Relaxed structures: Pm-3m LaPb3(111) on P63/mmc K3Sb(0001)

3 cells of LaPb3(111) on 4 of K3Sb(0001), with [11-2] along [11-20]; the film is strained by +0.1% and +0.1% in the plane and +0.1% along its normal. The learned potential PET-MAD placed the film on the substrate, for up to three pairs of terminations. DFT then relaxed up to 6 Å on each side of the interface, with the rest of the substrate held and the rest of the film rigid, and the same atoms of each slab alone.

The interface (60 K, 15 La, 45 Pb and 20 Sb atoms), relaxed in r2SCAN+rVV10:
140
Lattice="12.0602 0 0 -6.0301 10.4444 0 0 0 53.76" pbc="T T F"
K 0.003 3.482 7.372
K 6.033 3.482 7.372
K -3.012 8.704 7.372
K 3.018 8.704 7.372
Sb 3.023 1.746 9.105
Sb 9.053 1.746 9.105
Sb 0.008 6.968 9.105
Sb 6.038 6.968 9.105
K -3.011 5.22 9.159
K 3.019 5.22 9.159
K -6.026 10.442 9.159
K 0.004 10.442 9.159
K -0.009 3.477 10.941
K 6.021 3.477 10.941
K -3.024 8.699 10.941
K 3.006 8.699 10.941
K 3.015 1.741 12.715
K 9.045 1.741 12.715
K 0 6.963 12.715
K 6.03 6.963 12.715
K 0 0 14.501
K 6.03 0 14.501
Sb 0 3.482 14.501
Sb 6.03 3.482 14.501
K -3.015 5.222 14.501
K 3.015 5.222 14.501
Sb -3.015 8.704 14.501
Sb 3.015 8.704 14.501
K 3.015 1.741 16.286
K 9.045 1.741 16.286
K 0 6.963 16.286
K 6.03 6.963 16.286
K 0 3.482 18.062
K 6.03 3.482 18.062
K -3.015 8.704 18.062
K 3.015 8.704 18.062
K 0 0 19.847
K 6.03 0 19.847
Sb 3.015 1.741 19.847
Sb 9.045 1.741 19.847
K -3.015 5.222 19.847
K 3.015 5.222 19.847
Sb 0 6.963 19.847
Sb 6.03 6.963 19.847
K 0 3.482 21.633
K 6.03 3.482 21.633
K -3.015 8.704 21.633
K 3.015 8.704 21.633
K 3.015 1.741 23.408
K 9.045 1.741 23.408
K 0 6.963 23.408
K 6.03 6.963 23.408
K 0 0 25.194
K 6.03 0 25.194
Sb 0 3.482 25.194
Sb 6.03 3.482 25.194
K -3.015 5.222 25.194
K 3.015 5.222 25.194
Sb -3.015 8.704 25.194
Sb 3.015 8.704 25.194
K 3.015 1.741 26.979
K 9.045 1.741 26.979
K 0 6.963 26.979
K 6.03 6.963 26.979
K 0.081 3.487 28.662
K 3.167 8.542 28.732
K 5.963 3.736 28.796
K -3.176 8.572 28.772
K 6.004 0.019 29.944
Sb 2.931 1.799 30.36
Sb 0.019 7.004 30.415
Sb 9.053 1.708 30.588
Sb 6.099 6.881 31.061
K -2.967 5.234 31.303
K 3.008 5.227 31.371
K -6.01 10.43 31.351
K -0.047 3.666 31.93
K 2.732 8.717 32.002
K 5.787 2.957 32.104
K -2.73 9.142 32.096
Pb 9.477 1.49 33.802
La 6.523 6.546 34.458
Pb 0.689 6.428 34.644
Pb 3.682 1.17 34.911
Pb -2.329 4.684 34.972
Pb 3.649 4.676 34.972
Pb -5.436 9.93 34.977
Pb 3.68 8.269 35.15
Pb 6.846 2.995 35.187
Pb -2.334 8.043 35.165
La 0.677 9.917 35.305
La 0.684 2.885 35.357
Pb 4.697 6.398 37.702
Pb -4.385 8.1 37.693
Pb 1.73 1.08 37.845
Pb -1.451 2.926 37.838
Pb 1.722 4.741 37.809
Pb 7.727 4.696 37.775
Pb 7.741 1.222 37.883
Pb 1.705 8.079 37.862
Pb -1.41 9.891 37.856
La 4.692 2.949 37.97
La -1.313 6.372 37.993
La 4.705 9.885 37.995
Pb -0.318 1.195 40.7
Pb 5.712 1.195 40.7
Pb 2.697 2.936 40.7
La 8.727 2.936 40.7
Pb -0.318 4.677 40.7
Pb 5.712 4.677 40.7
Pb -3.333 6.418 40.7
La 2.697 6.418 40.7
Pb -0.318 8.158 40.7
Pb 5.712 8.158 40.7
La -3.333 9.899 40.7
Pb 2.697 9.899 40.7
La 0.68 2.934 43.414
La 6.71 6.416 43.414
La 0.68 9.897 43.414
Pb 3.664 1.131 43.561
Pb 9.69 1.26 43.572
Pb 6.791 2.937 43.567
Pb -2.366 4.613 43.561
Pb 3.66 4.742 43.572
Pb 0.761 6.419 43.567
Pb 3.664 8.094 43.561
Pb -2.37 8.223 43.572
Pb -5.269 9.9 43.567
La 4.697 2.925 46.155
La -1.333 6.407 46.155
La 4.697 9.888 46.155
Pb 1.698 1.162 46.437
Pb 7.727 1.204 46.432
Pb -1.349 2.924 46.44
Pb 7.728 4.644 46.437
Pb 1.697 4.686 46.432
Pb 4.681 6.405 46.44
Pb 1.698 8.125 46.437
Pb -4.333 8.167 46.432
Pb -1.349 9.887 46.44

The strained slab of Pm-3m LaPb3(111) alone (15 La and 45 Pb atoms), relaxed in r2SCAN+rVV10:
60
Lattice="12.0602 0 0 -6.0301 10.4444 0 0 0 25.6" pbc="T T F"
Pb 9.806 1.119 7.069
Pb 3.771 1.238 7.063
Pb 6.687 2.921 7.072
Pb 3.778 4.598 7.067
Pb -2.26 4.72 7.06
Pb 0.654 6.403 7.072
Pb -2.254 8.08 7.068
Pb 3.77 8.2 7.063
Pb -5.374 9.886 7.073
La 0.725 2.924 7.323
La 6.756 6.403 7.324
La 0.725 9.886 7.325
Pb 1.738 1.072 9.916
Pb 7.76 1.178 9.934
Pb -1.376 2.87 9.917
Pb 7.772 4.556 9.916
Pb 1.729 4.657 9.934
Pb 4.653 6.35 9.916
Pb 1.74 8.034 9.915
Pb -4.301 8.141 9.933
Pb -1.377 9.835 9.918
La 4.722 2.879 10.11
La -1.305 6.358 10.111
La 4.718 9.831 10.115
Pb -0.295 1.144 12.806
Pb 5.735 1.144 12.806
Pb 2.72 2.885 12.806
La 8.75 2.885 12.806
Pb -0.295 4.626 12.806
Pb 5.735 4.626 12.806
Pb -3.31 6.367 12.806
La 2.72 6.367 12.806
Pb -0.295 8.107 12.806
Pb 5.735 8.107 12.806
La -3.31 9.848 12.806
Pb 2.72 9.848 12.806
La 0.704 2.883 15.52
La 6.734 6.365 15.52
La 0.704 9.846 15.52
Pb 3.687 1.081 15.668
Pb 9.714 1.21 15.678
Pb 6.814 2.886 15.674
Pb -2.343 4.562 15.668
Pb 3.684 4.691 15.678
Pb 0.784 6.368 15.674
Pb 3.687 8.043 15.668
Pb -2.346 8.172 15.678
Pb -5.246 9.849 15.674
La 4.721 2.874 18.261
La -1.31 6.356 18.261
La 4.72 9.837 18.261
Pb 1.721 1.111 18.543
Pb 7.75 1.153 18.539
Pb -1.325 2.873 18.546
Pb 1.72 4.635 18.539
Pb 7.752 4.593 18.543
Pb 4.705 6.354 18.546
Pb -4.31 8.116 18.539
Pb 1.721 8.074 18.543
Pb -1.325 9.836 18.546
